Relaxed point defects in ErAlB4 (Cmmm)

Each is one defect in a periodic cell, named by the atoms that it adds and removes. Nearby atoms may have rearranged, and its site needn't be the most stable one. Unless it was free, the lattice is the bulk crystal's, which may come from another functional.

One interstitial H atom (Al4B16Er4H), relaxed in r2SCAN with the lattice free:
25
Lattice="3.6575 4.6602 3.5361 3.6526 -4.6587 -3.533 3.6546 4.6803 -3.5596" pbc="T T T"
B 5.68 -1.444 -5.357
B 7.313 0.903 -5.331
B 5.691 1.543 -5.329
Al 5.997 0.107 -3.582
Er 7.323 2.854 -3.565
Er 3.65 1.895 -3.548
H 5.647 -1.648 -3.115
B 5.69 -1.472 -1.795
B 2.764 0.036 -1.773
B 7.31 0.89 -1.799
B 5.686 1.52 -1.787
B 5.28 3.208 -1.793
B 3.653 3.839 -1.763
B 6.42 4.701 -1.786
B 8.199 4.7 -1.771
B 4.542 0.047 -1.737
B 5.285 6.146 -1.713
Al 1.317 0.021 0.01
Al 6.002 0.038 0.011
Er 3.675 1.877 -0.013
Er 7.295 2.84 -0.027
Al 4.966 4.687 0.006
B 5.294 3.206 1.772
B 3.68 3.832 1.821
B 5.28 6.181 1.761
